Relaxed structures: AuSn with Co on 1 of 10 Au sites and In on 5 of 10 Sn sites

The cell and atoms relaxed within their starting symmetry. The learned potential PET-MAD chose the sites of any additives.

The crystal (Au9CoIn5Sn5), relaxed in r2SCAN:
20
Lattice="6.9931 0.0199 -0.0574 0.0212 7.4053 0.0177 -0.4317 -3.6836 8.4635" pbc="T T T"
Au 0.048 0.016 0.075
Sn 2.58 1.212 0.817
In 5.861 2.397 0.842
Co 4.797 -0.002 1.654
Au 1.323 3.724 1.684
Sn 3.813 5.058 2.472
Sn 0.062 6.213 2.568
Au 2.585 -0.003 3.311
Au 6.162 3.708 3.379
Sn 5.039 1.182 3.994
In 1.56 2.453 4.237
Au 0.448 -0.027 5.104
Au 3.971 3.667 5.067
In 6.293 -2.424 5.945
In 2.88 -1.223 5.869
Au 5.226 0.123 6.706
Au 1.761 3.729 6.741
In 0.65 1.262 7.601
Sn 4.189 2.591 7.767
Au 3.072 0.05 8.425
